Relaxed structures: amorphous SiO2/HfO2 with an oxide layer of 75% Ta and 25% Po

Each slab has the added oxide between SiO2 below and HfO2 above. Learned potentials melted, quenched and relaxed it. DFT then relaxed only its middle, for up to 12 steps.

A slab (Hf24O115Po2Si24Ta6), relaxed in r2SCAN:
171
Lattice="10.5 0 0 0 10.5 0 0 0 30" pbc="T T F"
O 9.739 0.756 5.401
O 1.187 9.284 5.531
O 9.006 8.667 5.729
O 8.738 3.546 5.828
O 8.251 6.157 5.813
Si 10.173 9.781 5.987
O 3.973 8.956 6.13
O 6.047 0.08 6.246
O 2.245 6.961 6.188
Si 9.345 2.083 6.312
O 5.645 2.652 6.338
O 3.972 4.904 6.337
O 6.487 8.022 6.399
Si 2.411 8.58 6.403
Si 8.047 7.609 6.526
Si 8.325 4.835 6.75
Si 5.438 9.182 6.806
O 3.032 2.526 6.856
Si 6.451 1.424 7.05
O 0.265 2.458 6.978
Si 4.377 3.445 6.969
Si 2.793 5.747 7.116
O 8.058 1.578 7.172
Si 1.647 2.975 7.61
O 1.712 4.614 7.588
O 6.914 4.845 7.596
O 10.213 9.863 7.608
O 9.506 5.06 7.862
O 2.159 9.079 7.939
O 8.411 7.379 8.135
O 3.34 6.514 8.429
O 5.422 9.258 8.449
O 4.755 3.789 8.53
O 0.404 7.352 8.532
O 5.941 1.275 8.583
Si 0.667 8.96 8.552
Si 9.608 6.411 8.761
O 1.731 2.239 9.039
Si 6.05 4.673 8.977
Si 5.546 10.489 9.473
O 5.477 5.957 9.79
O 7.173 3.943 9.95
Si 3.962 6.573 9.906
O 9.819 2.931 10.047
O 0.737 9.327 10.079
O 4.134 0.094 10.28
O 9.327 6.186 10.315
Si 0.856 2.442 10.417
O 6.758 10.195 10.468
O 4.03 8.005 10.64
Si 8.392 3.274 10.801
O 3.062 5.673 10.905
O 9.309 10.259 11.113
O 1.609 3.561 11.311
Si 3.673 9.435 11.329
O 0.893 1.161 11.369
Si 7.867 0.282 11.473
O 7.824 1.92 11.453
Si 0.436 10.087 11.498
Si 2.018 4.976 11.915
Si 9.501 5.822 11.876
O 8.84 4.313 12.012
O 2.196 9.511 11.97
O 0.615 5.767 12.178
O 4.643 9.637 12.633
O 8.777 6.816 12.907
O 7.443 10.266 12.938
O 0.153 9.575 13.092
O 5.743 4.148 13.399
O 2.818 4.92 13.351
O 4.839 1.634 13.73
Po 4.855 5.968 13.66
Si 4.39 0.085 13.916
O 2.735 7.516 14.003
Ta 1.639 9.026 14.172
O 7.318 2.098 14.319
Si 5.835 2.79 14.311
O 2.868 10.494 14.401
O 0.301 7.082 14.609
Po 9.265 3.26 14.775
Hf 7.354 10.414 14.836
Ta 8.948 6.961 14.918
O 8.467 5.151 15.028
O 6.341 6.767 15.092
O 5.359 9.94 15.092
Hf 1.863 5.832 15.171
O 0.583 4.278 15.421
O 8.498 8.891 15.409
O 0.104 1.756 15.542
O 4.076 5.772 15.482
O 5.435 3.257 15.806
O 1.356 9.114 16.015
O 6.814 0.797 16.547
O 2.834 3.263 16.494
O 8.575 2.89 16.701
Ta 1.094 2.737 16.844
Ta 5.479 6.773 16.839
O 9.29 6.933 16.817
O 1.798 6.474 16.976
O 4.132 8.114 16.971
O 6.579 8.444 17.24
Hf 5.205 10.042 17.32
Ta 4.602 3.267 17.522
O 4.227 1.35 17.702
Hf 1.956 8.249 17.739
Hf 8.793 8.565 17.723
O 9.049 0.159 17.929
O 4.309 5.208 17.928
O 1.409 1.171 17.977
Ta 7.779 1.788 18.02
O 6.688 5.961 18.07
O 0.44 3.824 18.214
O 6.296 2.963 18.398
O 0.207 8.899 18.62
O 3.405 9.741 18.616
O 6.541 0.199 18.799
O 3.47 3.189 19.272
Hf 2.797 1.232 19.432
O 9.037 2.201 19.442
O 2.813 7.171 19.471
O 8.005 7.928 19.499
Hf 10.32 0.35 19.617
Hf 3.369 5.179 19.834
Hf 6.975 6.148 19.999
O 5.526 7.869 20.145
Hf 10.383 3.771 20.173
O 1.002 2.042 20.262
Hf 6.859 9.463 20.32
Hf 3.679 8.738 20.384
O 1.524 4.932 20.646
O 8.631 5.099 20.561
O 1.86 10.215 20.562
O 5.177 5.31 20.663
O 8.697 10.317 20.698
O 4.964 10.335 20.758
O 3.384 3.784 22.361
O 6.872 3.781 22.364
O 10.359 3.783 22.358
O 3.393 9.035 22.354
O 6.883 9.032 22.359
O 10.374 9.033 22.357
O 3.379 1.062 22.547
O 10.374 1.061 22.549
O 6.878 1.062 22.556
O 3.381 6.31 22.557
O 6.878 6.311 22.562
O 10.376 6.309 22.556
Hf 1.626 5.202 22.841
Hf 5.129 5.197 22.85
Hf 8.623 5.196 22.847
Hf 5.13 10.448 22.838
Hf 8.625 10.447 22.84
Hf 1.628 10.452 22.834
Hf 3.376 2.533 23.942
Hf 6.874 2.534 23.949
Hf 10.371 2.534 23.941
Hf 3.384 7.788 23.942
Hf 6.882 7.788 23.949
Hf 10.38 7.786 23.942
O 1.618 3.833 24.308
O 5.123 3.83 24.327
O 8.617 3.831 24.325
O 1.635 9.086 24.305
O 5.134 9.084 24.317
O 8.63 9.083 24.319
O 1.625 1.393 24.359
O 5.121 1.388 24.365
O 8.626 1.388 24.367
O 1.63 6.646 24.365
O 5.129 6.642 24.373
O 8.633 6.641 24.371

A slab (Hf24O115Po2Si24Ta6), relaxed in r2SCAN:
171
Lattice="10.5 0 0 0 10.5 0 0 0 29" pbc="T T F"
O 8.508 2.124 5.219
O 8 7.351 5.23
O 0.157 7.94 5.186
O 2.84 7.321 5.269
O 0.565 1.267 5.373
O 5.411 6.386 5.434
O 2.162 9.77 5.383
O 5.884 2.443 5.458
O 3.276 1.653 5.59
O 7.429 4.682 5.587
O 9.048 9.944 5.585
Si 1.643 8.293 5.766
Si 9.2 8.319 5.836
Si 9.534 1 5.852
Si 7.337 3.072 5.892
Si 6.974 6.236 5.905
Si 1.981 0.748 5.999
Si 3.934 6.487 6.128
Si 4.66 1.943 6.408
O 3.195 5.057 6.353
O 4.979 0.571 7.224
O 9.196 7.953 7.439
O 1.437 8.235 7.363
O 9.583 1.3 7.455
O 7.467 2.858 7.5
O 4.41 3.12 7.497
O 7.012 6.582 7.507
O 1.915 0.639 7.644
Si 3.121 4.091 7.641
O 4.149 7.168 7.57
O 1.792 3.168 7.773
O 7.395 0.229 8.07
Si 8.22 1.629 8.258
Si 5.835 0.018 8.477
Si 8.152 7.243 8.467
O 5.662 8.937 8.58
Si 1.863 1.843 8.736
Si 4.436 7.977 8.922
O 3.186 4.894 9.011
Si 1.658 8.321 8.952
O 8.983 6.051 9.161
O 3.146 8.907 9.258
O 1.651 6.851 9.592
O 5.229 0.776 9.739
O 0.519 1.695 9.705
O 7.879 8.298 9.688
O 8.455 1.864 9.802
O 0.541 4.566 9.825
O 0.601 9.108 9.878
Si 1.969 5.339 9.961
O 2.793 1.819 10.113
O 4.809 7.162 10.307
Si 9.636 5.215 10.358
O 8.5 4.214 10.853
Si 1.411 1.634 11.079
Si 8.061 2.696 11.13
Si 5.771 1.056 11.233
O 6.451 2.523 11.216
Si 7.844 8.995 11.152
O 6.892 10.307 11.314
O 2.58 5.123 11.429
Si 0.422 9.284 11.491
O 10.07 6.108 11.631
O 9.312 9.321 11.739
O 1.16 0.204 11.85
O 1.26 2.887 12.111
O 7.05 7.915 12.122
Po 5.051 8.123 12.116
O 4.669 0.939 12.374
O 1.012 8.05 12.439
O 8.72 2.158 12.473
Si 2.156 4.153 12.65
Si 0.322 6.607 12.963
O 4.9 6.641 13.345
O 3.413 3.461 13.362
O 1.336 5.338 13.557
O 6.415 2.398 13.945
Ta 4.606 2.112 14.135
O 9.767 6.909 14.12
Ta 8.37 2.407 14.433
O 9.152 4.142 14.538
O 9.501 0.985 14.838
O 4.25 0.322 14.853
O 6.862 5.434 14.89
O 6.951 10.072 14.975
O 3.679 5.317 15.334
Ta 5.259 6.28 15.336
Po 9.235 9.433 15.427
Ta 8.756 5.777 15.492
O 4.738 8.126 15.668
O 4.357 2.702 15.854
O 1.12 3.287 15.881
O 7.966 7.579 15.859
Ta 5.474 9.954 15.965
Ta 1.895 4.887 16.09
O 7.707 2.514 16.156
O 0.315 5.919 16.31
O 0.445 8.907 16.362
O 5.587 0.796 17.346
O 8.262 5.455 17.254
O 5.656 6.3 17.288
O 8.547 9.593 17.369
O 2.59 6.441 17.532
O 2.633 3.945 17.679
O 2.544 1.315 17.771
O 9.668 1.349 17.759
O 5.903 8.9 17.766
Hf 4.298 2.424 17.944
Hf 0.947 7.722 17.892
Hf 7.643 7.671 17.934
O 2.7 8.986 17.852
O 6.074 3.467 17.987
Hf 0.849 2.441 18.12
Hf 8.067 2.683 18.072
O 9.784 3.822 18.164
Hf 4.215 7.69 18.16
O 9.526 7.337 18.368
Hf 9.46 10.387 19.19
O 7.681 1.099 19.339
Hf 5.973 4.981 19.299
Hf 9.362 5.444 19.3
Hf 2.53 10.426 19.296
Hf 6.03 10.371 19.312
Hf 2.538 5.098 19.38
O 0.826 6.14 19.411
O 4.353 1.027 19.527
O 4.291 6.265 19.546
O 7.433 6.391 19.499
O 0.763 0.952 19.565
O 0.743 8.99 19.561
O 4.23 3.712 19.715
O 7.75 9.044 19.7
O 1.182 3.554 19.792
O 7.8 3.906 19.78
O 4.348 8.967 19.776
O 2.549 4.886 21.406
O 6.046 4.893 21.403
O 9.547 4.887 21.401
O 2.55 10.134 21.405
O 6.047 10.142 21.401
O 9.544 10.138 21.402
O 2.547 2.357 21.598
O 6.046 2.365 21.596
O 9.548 2.36 21.598
O 2.547 7.607 21.599
O 6.047 7.615 21.602
O 9.547 7.61 21.592
Hf 0.798 3.474 21.887
Hf 4.296 3.478 21.887
Hf 7.797 3.478 21.884
Hf 0.797 8.723 21.884
Hf 4.295 8.726 21.889
Hf 7.798 8.728 21.885
Hf 2.546 0.888 22.989
Hf 6.046 0.891 22.986
Hf 9.545 0.889 22.987
Hf 2.546 6.138 22.991
Hf 6.046 6.141 22.99
Hf 9.546 6.14 22.985
O 0.796 2.035 23.416
O 4.296 2.037 23.413
O 7.795 2.039 23.411
O 0.797 4.844 23.358
O 4.298 4.845 23.362
O 7.797 4.846 23.358
O 0.794 7.286 23.413
O 4.294 7.287 23.417
O 7.8 7.288 23.412
O 0.795 10.094 23.356
O 4.298 10.095 23.362
O 7.797 10.096 23.36

A slab (Hf24O115Po2Si24Ta6), relaxed in r2SCAN:
171
Lattice="10.5 0 0 0 10.5 0 0 0 30" pbc="T T F"
O 2.934 7.616 5.24
O 2.021 5.082 5.394
O 2.283 10.496 5.608
O 10.009 3.853 5.759
O 4.697 5.555 5.798
Si 3.159 6.142 5.924
O 1.854 2.555 6.014
O 7.084 4.106 6.015
Si 2.674 8.983 6.122
Si 1.091 3.98 6.192
O 6.705 0.15 6.373
Si 2.622 1.268 6.592
O 4.266 1.364 6.58
Si 8.585 3.684 6.605
O 9.384 10.019 6.569
Si 6.032 5.204 6.688
O 4.204 9.258 6.699
O 8.49 2.088 6.949
O 6.965 6.523 6.942
Si 5.177 0.056 6.979
O 1.292 8.655 6.954
Si 8.154 0.487 7.1
O 9.471 7.399 7.172
Si 10.236 8.835 7.365
O 2.877 6.383 7.511
O 1.141 4.42 7.758
O 8.774 4.814 7.786
Si 8.352 6.4 7.804
O 2.164 1.002 8.152
O 5.543 4.683 8.162
O 5.476 10.496 8.542
Si 2.068 5.465 8.575
O 8.065 0.122 8.678
O 10.206 9.215 8.945
O 8.018 6.939 9.294
O 9.805 1.705 9.465
O 3.028 4.523 9.504
Si 9.418 0.062 9.575
Si 6.238 4.216 9.599
O 1.113 6.266 9.629
O 3.323 9.696 9.646
Si 2.467 0.601 9.671
O 7.674 3.443 9.687
Si 4.955 9.606 9.816
O 5.677 8.134 9.864
O 5.227 3.163 10.208
O 3.14 1.906 10.319
Si 9.107 2.94 10.3
O 10.026 4.277 10.409
Si 6.81 7.066 10.379
O 6.193 5.576 10.493
O 1.175 0.308 10.632
Si 3.672 3.429 10.552
Si 0.24 5.638 10.874
O 8.889 10.264 11.068
O 5.106 10.148 11.341
O 9.807 6.841 11.41
O 8.976 2.327 11.796
O 7.378 7.416 11.872
O 3.602 4.039 12.033
O 1.228 5.29 12.136
Si 1.383 0.621 12.251
Si 9.012 0.782 12.332
O 1.731 2.131 12.539
Si 8.817 7.268 12.634
O 2.636 10.125 12.6
Po 2.577 6.761 12.738
Si 4.254 10.023 12.727
O 10.454 0.394 12.992
O 7.725 0.71 13.286
O 4.459 8.465 13.356
O 9.101 8.649 13.474
O 4.839 0.627 13.694
Hf 2.413 3.572 13.662
O 1.238 7.839 13.676
O 9.197 6.292 13.896
O 2.95 5.641 14.32
Ta 6.511 0.904 14.706
O 0.712 3.826 14.667
O 6.322 6.493 14.823
O 7.995 3.835 14.853
Ta 5.332 7.963 15.041
Ta 10.218 8.135 14.98
O 2.937 2.581 15.223
O 5.723 2.528 15.267
O 6.211 9.585 15.293
Hf 9.662 4.851 15.353
O 0.71 9.519 15.736
O 0.516 6.492 15.864
O 7.826 1.008 16.013
Po 6.482 4.29 16.055
O 3.95 7.484 16.139
O 9.062 8.068 16.49
Hf 1.534 2.738 16.603
O 8.179 5.603 16.782
Hf 2.291 6.558 16.768
O 0.232 1.087 16.851
O 10.107 3.553 16.854
O 2.602 4.609 17.087
Si 1.212 10.207 17.193
O 2.554 0.662 17.324
Hf 8.928 1.877 17.382
O 2.014 8.554 17.501
O 6.592 8.339 17.584
O 7.323 3.286 17.723
Ta 8.092 7.168 17.956
O 8.457 0.227 18.518
O 5.396 0.508 18.481
O 1.84 2.767 18.685
O 1.616 6.419 18.794
O 0.577 9.947 18.782
O 4.242 6.079 18.869
Ta 6.733 9.827 18.869
O 9.424 5.995 19.03
Hf 3.07 4.521 19.103
O 6.851 6.027 19.13
Hf 3.452 1.195 19.187
O 9.412 2.748 19.171
Hf 8.151 4.353 19.36
Ta 1.929 8.426 19.439
O 8.356 8.36 19.449
O 4.362 3.09 19.614
O 3.196 9.719 19.68
O 5.663 8.668 20.116
Hf 9.536 9.829 20.246
Hf 0.446 2.626 20.479
Hf 0.33 6.047 20.524
Hf 5.303 6.665 20.453
O 0.261 8.089 20.45
O 1.977 1.3 20.691
O 1.768 4.49 20.67
O 7.37 10.393 20.723
O 2.826 7.392 20.837
O 7.087 3.785 20.927
O 4.483 1.029 21.036
O 9.625 4.449 21.032
O 9.765 1.11 21.151
Hf 5.333 2.927 21.643
O 4.46 5.05 21.637
Hf 5.442 9.919 21.808
O 6.909 6.347 21.998
O 4.886 7.741 22.342
O 1.359 9.549 22.34
O 0.995 2.905 22.466
O 1.213 6.165 22.48
O 9.37 9.524 22.464
Hf 2.571 0.913 22.602
O 6.317 1.489 22.598
Hf 8.21 4.593 22.72
O 9.256 6.383 22.718
Hf 8.176 0.77 22.755
O 3.619 2.731 22.755
Hf 2.513 4.526 22.78
Hf 2.802 7.95 22.789
O 8.865 2.689 22.959
O 3.798 9.873 23.027
Hf 7.872 7.892 23.125
O 6.869 9.686 23.123
O 6.301 4.105 23.5
Hf 5.427 5.969 23.579
O 3.432 6.116 23.84
Hf 0.178 9.622 24.053
Hf 0.002 2.738 24.16
Hf 0.116 6.276 24.179
O 1.39 0.954 24.265
O 9.386 0.772 24.447
O 1.471 8.001 24.419
O 1.382 4.38 24.488
O 9.406 4.563 24.5
O 6.702 7.096 24.53
O 9.444 8.033 24.604

A slab (Hf24O115Po2Si24Ta6), relaxed in r2SCAN:
171
Lattice="10.5 0 0 0 10.5 0 0 0 30" pbc="T T F"
O 0.076 7.246 5.292
O 2.615 6.814 5.468
O 7.717 6.801 5.821
O 3.907 4.44 5.872
O 1.752 9.341 5.934
O 5.443 2.107 5.959
O 6.523 4.466 6.01
Si 1.427 7.761 6.044
O 3.986 0.092 6.118
O 5.176 6.732 6.11
Si 9.23 7.217 6.221
Si 3.738 6.014 6.3
O 6.92 10.473 6.304
Si 5.208 3.607 6.436
O 9.103 8.836 6.407
Si 5.449 0.635 6.638
Si 6.545 5.991 6.577
Si 2.524 10.424 6.865
O 1.488 1.186 7.091
Si 8.323 10.082 7.075
O 9.348 0.839 7.277
O 10.342 3.313 7.306
O 9.539 5.99 7.265
O 1.266 7.563 7.66
Si 0.108 1.765 7.786
O 3.376 6.123 7.885
O 5.057 3.62 8.052
Si 10.142 4.735 8.086
O 6.45 5.825 8.228
O 5.37 0.556 8.257
O 2.964 9.984 8.384
O 7.96 9.428 8.501
O 1.083 5.178 8.696
Si 2.001 6.512 8.656
Si 5.653 4.68 9.115
Si 4.172 0.146 9.263
O 9.135 4.327 9.312
O 0.285 2.007 9.43
O 5.399 9.475 9.893
Si 7.053 9.672 9.86
O 2.298 7.263 10.022
O 4.367 4.962 10.065
O 7.342 0.746 10.207
O 6.694 4.067 10.15
O 2.328 3.333 10.416
Si 8.216 4.098 10.636
O 3.75 0.797 10.65
Si 0.854 2.781 10.789
O 7.908 8.847 11.008
Si 3.38 4.32 11.155
O 8.255 2.729 11.541
O 0.152 4.038 11.62
O 8.508 5.351 11.639
Si 1.978 6.942 11.57
Si 7.426 1.342 11.706
O 0.379 6.714 11.651
O 5.168 6.988 11.742
O 0.921 1.601 11.881
O 2.637 5.521 11.961
Si 4.519 0.513 12.104
O 10.438 9.556 12.119
O 5.856 1.411 12.208
Si 10.024 5.449 12.243
O 4.122 3.501 12.325
Si 8.804 9.319 12.301
O 2.696 8.143 12.438
O 4.868 9.535 12.59
O 8.212 0.303 12.675
Si 4.402 7.993 12.701
Ta 1.292 0.138 12.957
O 3.288 0.966 13.102
O 8.669 8.183 13.446
Po 5.664 5.538 13.523
O 9.922 5.832 13.819
Ta 3.96 2.782 14.14
O 4.68 7.306 14.162
O 5.896 3.216 14.328
O 0.611 0.602 14.456
Si 9.566 7.314 14.512
O 2.24 3.003 14.689
O 7.23 5.632 14.735
O 0.448 8.095 14.848
O 4.121 4.793 14.893
O 4.597 1.436 15.38
O 8.078 2.038 15.862
O 8.806 7.205 15.942
Ta 6.42 2.485 16.123
O 2.565 9.842 16.214
O 2.771 7.083 16.52
Po 1.169 2.825 16.582
O 5.681 6.629 16.628
Hf 1.347 8.41 16.598
Ta 4.053 5.794 16.656
Ta 7.631 5.842 16.656
Ta 4.022 0.323 17.026
O 6.171 4.22 16.997
O 2.461 4.413 17.041
O 9.03 4.685 17.014
O 5.177 9.363 17.156
O 2.603 1.741 17.302
O 5.783 1.36 17.516
O 0.325 8.373 18.276
O 0.293 0.617 18.614
O 0.668 3.252 18.616
O 7.487 5.945 18.643
O 4.103 5.808 18.655
O 7.749 8.578 18.73
O 4.064 0.265 18.932
O 7.842 0.561 18.869
Hf 6.147 9.898 18.899
O 4.166 3.304 18.979
O 7.667 3.373 18.986
O 0.676 5.711 18.967
Hf 9.433 4.434 19.128
Hf 9.438 9.76 19.143
Hf 2.386 4.411 19.212
Hf 5.901 4.306 19.267
O 2.49 8.152 20.036
O 5.721 8.257 20.14
Hf 0.711 1.657 20.28
Hf 0.749 7.213 20.252
Hf 7.65 7.197 20.275
Hf 4.057 1.736 20.38
Hf 7.717 1.888 20.393
Hf 4.095 7.115 20.38
O 9.548 2.956 20.527
O 9.495 8.24 20.55
O 2.307 2.975 20.566
O 5.948 0.444 20.728
O 5.908 2.925 20.701
O 9.188 5.709 20.702
O 9.457 0.418 20.85
O 2.491 5.702 20.809
O 5.899 5.733 20.753
O 2.37 0.528 20.874
O 0.657 6.871 22.441
O 4.14 6.872 22.442
O 7.651 6.865 22.439
O 0.654 1.624 22.46
O 4.145 1.624 22.459
O 7.651 1.619 22.457
O 7.652 4.337 22.643
O 0.655 9.596 22.643
O 4.151 9.596 22.643
O 7.652 9.592 22.636
O 0.652 4.342 22.653
O 4.152 4.343 22.653
Hf 2.402 0.215 22.94
Hf 5.903 0.209 22.935
Hf 9.404 0.209 22.936
Hf 2.402 5.459 22.931
Hf 5.903 5.453 22.927
Hf 9.402 5.453 22.927
Hf 0.652 2.872 24.047
Hf 4.152 2.873 24.046
Hf 7.652 2.87 24.043
Hf 0.654 8.119 24.027
Hf 4.15 8.121 24.028
Hf 7.653 8.118 24.022
O 2.401 1.577 24.422
O 5.902 1.574 24.413
O 9.402 1.572 24.415
O 2.401 6.827 24.406
O 5.9 6.825 24.393
O 9.403 6.822 24.395
O 2.402 4.021 24.466
O 5.905 4.019 24.465
O 9.399 4.017 24.464
O 2.402 9.269 24.459
O 5.904 9.265 24.454
O 9.401 9.262 24.452

A slab (Hf24O115Po2Si24Ta6), relaxed in r2SCAN:
171
Lattice="10.5 0 0 0 10.5 0 0 0 30" pbc="T T F"
O 3.533 9.895 5.342
O 1.272 0.677 5.43
O 3.287 2.171 5.397
O 3.229 7.18 5.691
O 9.991 2.781 5.784
Si 2.821 0.724 5.944
O 2.45 4.68 5.908
O 9.232 0.253 6.133
O 5.011 3.895 6.085
Si 0.002 1.269 6.191
O 7.404 2.807 6.241
Si 3.462 3.5 6.304
Si 3.416 8.642 6.372
Si 2.376 6.126 6.602
Si 8.826 3.444 6.712
O 8.62 5.064 6.811
O 0.836 6.633 6.764
Si 6.089 3.212 7.088
O 1.993 8.897 7.168
O 4.726 8.61 7.305
O 7.237 9.408 7.259
Si 8.752 9.887 7.433
O 6.768 6.92 7.505
O 3.221 0.674 7.551
O 9.786 8.64 7.606
Si 0.744 7.982 7.695
O 0.48 1.343 7.751
O 5.498 1.942 7.911
O 3.233 3.182 7.904
Si 7.53 5.58 7.927
Si 6.188 8.374 7.923
O 6.457 4.384 8.14
O 3.021 6.167 8.117
O 9.069 2.975 8.254
Si 3.953 1.817 8.452
O 8.807 0.345 8.752
Si 9.789 1.639 8.811
O 1.21 7.603 9.244
O 8.297 5.829 9.38
O 6.003 8.583 9.53
Si 2.508 6.576 9.587
O 3.55 9.599 9.818
O 3.707 1.563 9.967
O 3.877 7.123 10.218
O 10.199 1.878 10.358
Si 4.626 8.527 10.425
O 1.996 5.353 10.472
Po 1.655 9.91 10.521
Si 8.15 5.432 10.977
O 5.32 3.192 11.179
O 8.785 3.949 11.231
O 6.55 5.449 11.233
Si 4.085 2.161 11.428
Si 9.47 2.558 11.718
O 2.808 3.129 11.703
O 1.989 8.492 11.831
Si 2.603 4.733 11.855
Si 5.485 4.56 12.04
O 4.947 8.843 11.983
O 2.127 0.545 12.07
O 8.759 6.48 12.081
O 8.387 1.458 12.239
O 4.066 5.339 12.168
O 4.669 0.959 12.329
Po 6.913 0.069 12.691
O 0.091 2.801 12.84
O 1.499 4.999 12.994
O 7.932 8.806 12.963
Hf 3.361 9.669 13.017
Si 8.189 7.257 13.438
O 5.934 4.109 13.517
Si 0.993 3.714 13.852
O 6.841 6.498 13.951
O 2.444 3.007 14.278
O 2.848 8.504 14.488
O 3.93 0.321 14.631
O 6.724 0.337 14.682
Si 6.681 5.01 14.651
O 9.139 7.274 14.771
O 8.111 4.343 14.92
O 1.211 0.634 15.092
O 0.283 4.008 15.221
Ta 2.784 1.625 15.451
O 5.729 5.112 15.977
Si 3.112 8.51 16.075
Ta 5.508 0.191 16.185
O 4.687 8.999 16.365
O 4.481 1.737 16.53
Hf 9.3 4.075 16.526
O 2.783 6.999 16.557
O 9.968 9.31 16.608
O 9.651 1.867 16.694
Ta 9.106 7.546 16.697
Ta 0.344 0.478 16.827
O 7.488 8.454 16.893
O 0.037 6.034 17.034
O 2.29 9.6 16.979
O 1.936 1.944 17.135
O 8.053 5.78 17.145
O 7.354 3.271 17.298
O 6.439 0.279 17.778
Ta 6.391 5.014 17.782
O 2.275 4.479 17.999
Ta 1.741 6.249 17.975
O 9.589 3.734 18.629
O 4.725 3.844 18.613
O 0.873 7.961 18.595
O 0.803 0.327 18.726
Hf 2.904 2.688 18.819
O 5.892 6.563 18.762
O 8.92 7.716 18.777
Hf 7.657 9.29 18.78
O 8.736 0.486 18.95
O 3.586 0.594 18.983
Hf 7.997 2.425 18.993
O 3.249 7.496 19.038
Hf 2.315 9.356 19.178
O 7.115 4.315 19.608
O 1.044 5.833 19.895
O 6.116 9.175 20.005
O 1.427 2.788 20.088
O 6.43 1.898 20.206
Hf 4.81 7.427 20.224
Hf 10.269 7.497 20.313
Hf 10.188 0.368 20.426
Hf 5.01 0.454 20.363
Hf 10.467 4.15 20.374
Hf 5.405 3.842 20.496
O 1.019 9.287 20.733
O 3.975 2.333 20.812
O 9.242 2.28 20.823
O 3.762 9.266 20.847
O 8.959 9.266 20.83
O 4.288 5.612 20.884
O 9.24 5.789 20.941
O 5.063 0.5 22.509
O 10.315 0.491 22.523
O 5.064 3.998 22.509
O 10.316 3.992 22.525
O 5.065 7.499 22.505
O 10.316 7.494 22.526
O 2.536 0.494 22.704
O 7.788 0.504 22.715
O 2.539 3.998 22.707
O 7.79 4 22.714
O 2.536 7.497 22.703
O 7.792 7.502 22.714
Hf 3.656 2.247 22.99
Hf 8.907 2.25 23.009
Hf 3.655 5.749 22.989
Hf 8.907 5.75 23.01
Hf 3.655 9.247 22.987
Hf 8.906 9.253 23.008
Hf 1.074 0.493 24.103
Hf 6.315 0.502 24.097
Hf 1.076 3.994 24.104
Hf 6.317 4.001 24.097
Hf 1.075 7.495 24.104
Hf 6.317 7.502 24.094
O 2.226 2.244 24.522
O 10.284 2.244 24.478
O 5.025 2.254 24.465
O 7.467 2.254 24.532
O 2.222 5.748 24.522
O 10.279 5.743 24.483
O 5.024 5.754 24.464
O 7.464 5.752 24.527
O 2.223 9.242 24.522
O 5.024 9.252 24.461
O 7.464 9.253 24.528
O 10.279 9.251 24.482
